Relaxed surfaces of NbSe3Br (C2/m)

Miller indices refer to the conventional cell with roughly a = 6.8 Å, b = 24.3 Å, c = 7.0 Å, beta = 110.1°. A slab's termination, or an adsorbate's site, needn't be the most stable one. Unless it was free, the lattice is the bulk crystal's, which may come from another functional.

A (31-1) slab (28 Br, 28 Nb and 84 Se atoms), relaxed in r2SCAN+rVV10:
140
Lattice="14.0476 0 0 -4.7724 17.6172 0 0 0 32.6433" pbc="T T F"
Br -2.261 8.668 7.513
Se 8.438 9.276 7.622
Se 2.884 12.238 8.145
Se 6.757 12.744 8.269
Br 0.352 14.482 8.677
Se 5.305 9.83 9.242
Se 8.033 7.987 9.508
Nb 10.319 9.173 9.503
Se 10.227 11.772 9.503
Br 8.82 2.469 9.714
Nb 7.785 10.668 9.719
Se 5.496 3.224 9.754
Se 2.328 11.005 10.027
Nb 4.693 12.308 10.009
Se 4.209 14.95 10.06
Se -0.051 6.311 10.246
Nb 2.032 13.539 10.31
Se 3.824 6.698 10.529
Se 7.204 13.196 10.49
Br -1.182 9.602 10.591
Br 10.681 7.181 11.196
Se 2.304 3.76 11.289
Se 5.728 10.244 11.48
Se 9.657 10.757 11.523
Se 5.041 1.868 11.58
Nb 7.33 3.048 11.672
Br 1.146 15.776 11.735
Se 7.221 5.648 11.752
Se -2.192 14.823 11.828
Nb 4.79 4.532 11.886
Se -0.673 5.02 12.065
Se 4.013 13.76 12.056
Nb 1.708 6.214 12.169
Br 0.516 12.549 12.222
Se 10.979 0.214 12.378
Nb -0.893 7.587 12.408
Se 1.391 8.85 12.481
Se 0.838 0.648 12.713
Br 9.866 3.501 12.777
Se 4.228 7.006 12.782
Se 8.596 15.278 13.331
Br 7.668 1.059 13.354
Se 2.666 4.056 13.553
Se -2.653 13.446 13.633
Se 6.625 4.557 13.732
Nb -0.366 14.688 13.74
Br -1.891 9.676 13.911
Se 8.821 8.664 14.017
Nb -2.966 16.062 13.994
Se -0.581 17.262 14.088
Se 5.599 16.51 14.182
Nb 12.741 0.092 14.301
Se 0.962 7.49 14.305
Br 11.654 6.464 14.412
Nb 10.141 1.457 14.562
Se 3.199 11.646 14.558
Se 12.421 2.719 14.673
Se 7.096 12.104 14.849
Br 2.126 14.952 14.893
Se 1.182 0.873 14.986
Se 5.582 9.117 15.52
Br -0.132 12.65 15.567
Se 8.938 15.506 15.608
Se 8.393 7.286 15.827
Nb 10.674 8.546 15.918
Se -1.205 15.968 15.905
Br 9.155 3.536 16.091
Se 5.819 2.536 16.178
Nb 8.067 9.916 16.172
Se 10.452 11.118 16.268
Se 2.576 10.356 16.376
Se 11.981 1.32 16.465
Nb 4.961 11.558 16.471
Br 8.646 0.321 16.552
Se 0.186 5.505 16.739
Nb 2.354 12.928 16.725
Se 4.635 14.188 16.817
Se 4.09 5.968 17.036
Br -0.888 8.824 17.076
Se 7.445 12.357 17.124
Se 2.571 2.984 17.657
Br 10.902 6.521 17.75
Se 5.932 9.37 17.794
Se 5.379 1.137 17.971
Nb 7.659 2.4 18.081
Se 9.828 9.828 18.086
Br 1.373 15.01 18.231
Nb 5.059 3.765 18.342
Se -1.982 13.984 18.338
Se 7.429 4.964 18.462
Se -0.439 4.212 18.556
Nb 1.946 5.412 18.649
Se 4.206 12.81 18.626
Br 0.871 11.797 18.732
Nb -0.653 6.786 18.904
Se 6.403 16.917 18.911
Se 1.633 8.028 19.01
Se -3.686 17.418 19.09
Br 10.132 2.798 19.289
Se 4.431 6.196 19.312
Br 7.934 0.356 19.866
Se 2.915 3.209 19.93
Se 8.8 14.468 19.861
Se -2.411 12.624 20.163
Nb -0.127 13.887 20.235
Se 6.821 3.642 20.266
Br -1.536 8.925 20.421
Nb -2.728 15.26 20.474
Se 9.015 7.714 20.587
Se -0.347 16.454 20.578
Se 1.172 6.651 20.816
Nb 8.238 16.942 20.757
Br 11.882 5.698 20.908
Se 5.807 15.826 20.891
Nb 10.47 0.809 20.971
Se 12.76 1.988 21.063
Se 3.371 10.717 21.12
Se 7.3 11.23 21.163
Se 1.448 0.097 21.354
Br 2.347 14.292 21.448
Br 0.163 11.872 22.052
Se 9.204 14.776 22.114
Se 5.823 8.277 22.154
Nb 10.996 7.935 22.333
Se -0.969 15.163 22.398
Se 8.819 6.523 22.583
Nb 8.335 9.166 22.635
Se 10.699 10.469 22.616
Se 12.305 0.633 22.889
Br 8.981 1.388 22.929
Nb 5.243 10.806 22.924
Se 2.801 9.702 23.14
Nb 2.709 12.3 23.141
Se 4.995 13.486 23.135
Se 7.723 11.643 23.401
Br -1.372 6.992 23.966
Se 6.271 8.729 24.374
Se 10.144 9.235 24.498
Se 4.59 12.197 25.021
Br 1.241 12.806 25.131

A (241) slab (24 Br, 24 Nb and 72 Se atoms), relaxed in r2SCAN+rVV10 with the first 64 atoms held:
120
Lattice="14.0476 0 0 -8.2772 16.9293 0 0 0 32.2615" pbc="T T F"
Se -2.127 7.091 12.428
Se 6.699 11.201 12.577
Se -1.176 10.472 12.917
Br 5.66 0.725 13.048
Se 3.324 12.83 13.03
Se -6.398 14.582 13.066
Nb 9.639 6.163 13.283
Se 0.689 5.503 13.363
Br 9.406 8.896 13.404
Nb 4.314 10.308 13.389
Se -0.57 12.624 13.523
Se -5.984 16.799 13.592
Se 3.083 2.957 14.226
Se 0.221 15.711 14.158
Br 7.155 6.685 14.346
Nb -1.8 5.273 14.361
Se 1.825 10.078 14.387
Nb 6.922 9.419 14.467
Se 8.912 0.999 14.684
Se -0.81 2.751 14.72
Br -3.146 14.856 14.702
Se 3.69 5.109 14.833
Se 9.862 4.38 15.173
Se 0.315 6.738 15.286
Se 4.64 8.49 15.321
Br -5.627 11.562 15.304
Nb 6.63 0.07 15.539
Nb 1.304 4.215 15.644
Se 3.45 16.34 15.618
Br 6.397 2.804 15.66
Se 10.469 6.531 15.779
Se 5.054 10.707 15.848
Se -2.788 9.619 16.413
Se 5.844 13.794 16.482
Br 4.146 0.592 16.602
Se -1.184 3.986 16.643
Nb 0.961 16.11 16.617
Nb 3.913 3.326 16.723
Se -2.374 11.836 16.94
Br 7.892 8.764 16.958
Se 1.951 13.588 16.976
Se -7.597 15.946 17.088
Se -1.424 15.217 17.429
Se 11.353 0.645 17.541
Se 1.631 2.397 17.577
Br 5.412 5.47 17.56
Nb -4.656 10.907 17.795
Se 0.441 10.247 17.874
Br -4.889 13.641 17.916
Nb 4.066 15.052 17.9
Se 7.46 0.439 18.035
Se 2.045 4.614 18.104
Se 8.25 3.526 18.669
Se 2.835 7.702 18.738
Nb -2.048 10.018 18.873
Br 6.907 11.429 18.857
Se 1.577 14.822 18.899
Nb 6.674 14.163 18.979
Br 4.883 2.671 19.214
Se 8.664 5.743 19.196
Se -1.058 7.495 19.232
Se 3.442 9.853 19.344
Se -4.433 9.124 19.685
Se 4.392 13.234 19.833
Se 11.804 0.07 7.404
Br 0.008 16.485 7.689
Se 12.033 2.321 7.959
Br 8.616 3.273 8.493
Nb 9.861 1.155 8.756
Se 0.879 0.804 8.904
Br -2.878 10.909 9.552
Se 0.479 10.973 9.649
Se -5.002 15.101 9.732
Nb 12.456 0.52 9.901
Se 0.906 13.193 10.161
Se 3.925 0.322 10.291
Se 5.184 14.958 10.303
Se 1.816 16.439 10.72
Se 0.522 2.035 10.827
Nb -1.358 12.286 11.044
Br -1.698 14.932 10.97
Se 3.698 11.588 11.118
Se 10.544 1.745 11.228
Nb -6.742 16.422 11.153
Br 8.142 4.676 11.898
Se 11.515 4.872 11.89
Se 6.107 9.039 11.981
Nb 1.218 11.372 12.112
Br -3.881 12.781 12.136
Nb -4.13 15.503 12.203
Se 4.829 16.223 12.206
Se 2.196 8.847 12.471
Se 0.07 11.478 19.79
Se 11.485 4.102 20.056
Nb 6.396 4.822 20.058
Br 6.147 7.544 20.126
Nb 1.048 8.954 20.15
Se -3.841 11.287 20.28
Se 4.798 15.454 20.371
Br -5.876 15.65 20.363
Se -0.001 1.651 21.033
Nb 9.007 3.904 21.108
Se -1.432 8.738 21.143
Nb 3.624 8.04 21.218
Br 3.963 5.394 21.292
Se 10.021 1.362 21.435
Se 0.45 3.886 21.542
Se 6.618 3.074 21.971
Se 11.129 5.367 21.958
Se 1.36 7.133 22.1
Nb 12.135 2.876 22.36
Se 7.268 5.224 22.529
Se 1.787 9.352 22.613
Br 5.144 9.417 22.71
Se 9.664 2.592 23.357
Nb 0.681 2.241 23.506
Br 1.927 0.123 23.768
Se 12.557 1.076 24.303
Br 2.258 3.841 24.572
Se -1.261 3.327 24.858
